Relaxed crystal structures

TlCuPSe3 (P21/c), relaxed in r2SCAN:
{"group": "P2_1/c", "cell": {"a": 7.631, "b": 9.261, "c": 11.473, "beta": 130.61}, "sites": [["Tl", "4e", 0.215, 0.032, 0.2538], ["Cu", "4e", 0.4162, 0.164, 0.734], ["P", "4e", 0.426, 0.6018, 0.4297], ["Se", "4e", 0.1764, 0.5258, 0.193], ["Se", "4e", 0.2698, 0.2224, 1.0064], ["Se", "4e", 0.2706, 0.7235, 0.5092]]}

KCuSe4 (P212121), relaxed in r2SCAN:
{"group": "P2_12_12_1", "cell": {"a": 5.53, "b": 8.794, "c": 12.984}, "sites": [["K", "4a", 0.8107, 0.5607, 0.1578], ["Cu", "4a", 0.0255, 0.1422, 0.0707], ["Se", "4a", 0.3593, 0.3104, 0.0997], ["Se", "4a", 0.6532, 0.1401, 0.1739], ["Se", "4a", 0.5735, 0.9145, 0.0743], ["Se", "4a", 0.1541, 0.8855, 0.1071]]}

CsCuSe4 (P21), relaxed in r2SCAN:
{"group": "P2_1", "cell": {"a": 9.222, "b": 5.575, "c": 7.305, "beta": 88.34}, "sites": [["Cs", "2a", 0.3012, 0.821, 0.3179], ["Cu", "2a", 0.8893, 0.0286, 0.1268], ["Se", "2a", 0.0456, 0.3641, 0.1728], ["Se", "2a", 0.8853, 0.6583, 0.3063], ["Se", "2a", 0.6665, 0.5712, 0.1427], ["Se", "2a", 0.6424, 0.1553, 0.1917]]}

CsCu3Se2 (P-3m1), relaxed in r2SCAN:
{"group": "P-3m1", "cell": {"a": 5.322, "c": 7.259}, "sites": [["Cs", "1b", 0, 0, 0.5], ["Cu", "3e", 0.5, 0, 0], ["Se", "2d", "1/3", "2/3", 0.2336]]}

CsCuSe4 (P21), relaxed in r2SCAN:
{"group": "P2_1", "cell": {"a": 8.917, "b": 5.225, "c": 8.569, "beta": 71.36}, "sites": [["Cs", "2a", 0.2365, 0.863, 0.3218], ["Cu", "2a", 0.8493, 0.0664, 0.0786], ["Se", "2a", 1, 0.3779, 0.1771], ["Se", "2a", 0.8115, 0.7272, 0.2826], ["Se", "2a", 0.5716, 0.4842, 0.3495], ["Se", "2a", 0.5935, 0.2365, 0.1168]]}

CsCuCdSe2 (I-4m2), relaxed in r2SCAN:
{"group": "I-4m2", "cell": {"a": 4.276, "c": 14.974}, "sites": [["Cs", "2a", 0, 0, 0], ["Cu", "2c", 0, 0.5, 0.25], ["Cd", "2d", 0, 0.5, 0.75], ["Se", "4e", 0, 0, 0.3539]]}

CsCuSe4 (P21), relaxed in r2SCAN:
{"group": "P2_1", "cell": {"a": 9.919, "b": 6.43, "c": 7.348, "beta": 106.54}, "sites": [["Cs", "2a", 0.724, 0.75, 0.1698], ["Cu", "2a", 0.0965, -0.2071, 0.0283], ["Se", "2a", 0.0344, 0.0694, 0.1946], ["Se", "2a", 0.2661, 0.2294, 0.323], ["Se", "2a", 0.3987, 0.9255, 0.4033], ["Se", "2a", 0.3406, 0.7546, 1.1049]]}

CsCuSe4 (P-1), relaxed in r2SCAN:
{"group": "P-1", "cell": {"a": 5.532, "b": 10.463, "c": 7.555, "alpha": 68.53, "beta": 68.66, "gamma": 78.69}, "sites": [["Cs", "2i", 0.2027, 0.269, 0.4024], ["Cu", "2i", 0.7515, -0.0041, 1.0024], ["Se", "2i", 0.8624, 0.1236, 0.1696], ["Se", "2i", 0.8545, 0.3523, 0.945], ["Se", "2i", 0.4856, 0.3627, 0.8406], ["Se", "2i", 0.5754, 0.1602, 0.7479]]}

CsCuSe4 (P21), relaxed in r2SCAN:
{"group": "P2_1", "cell": {"a": 9.49, "b": 5.556, "c": 7.264, "beta": 78.13}, "sites": [["Cs", "2a", 0.288, 0.821, 0.3465], ["Cu", "2a", 0.8695, 0.1482, 0.1123], ["Se", "2a", 1.011, 0.4771, 0.1892], ["Se", "2a", 0.8327, 0.7798, 0.2975], ["Se", "2a", 0.6598, 0.6859, 0.1068], ["Se", "2a", 0.6197, 0.2724, 0.1721]]}

CsCu3Se2 (R-3m), relaxed in r2SCAN:
{"group": "R-3m", "cell": {"a": 5.266, "c": 22.711}, "sites": [["Cs", "3b", 0, 0, 0.5], ["Cu", "9e", 0.5, 0, 0], ["Se", "6c", 0, 0, 0.2578]]}
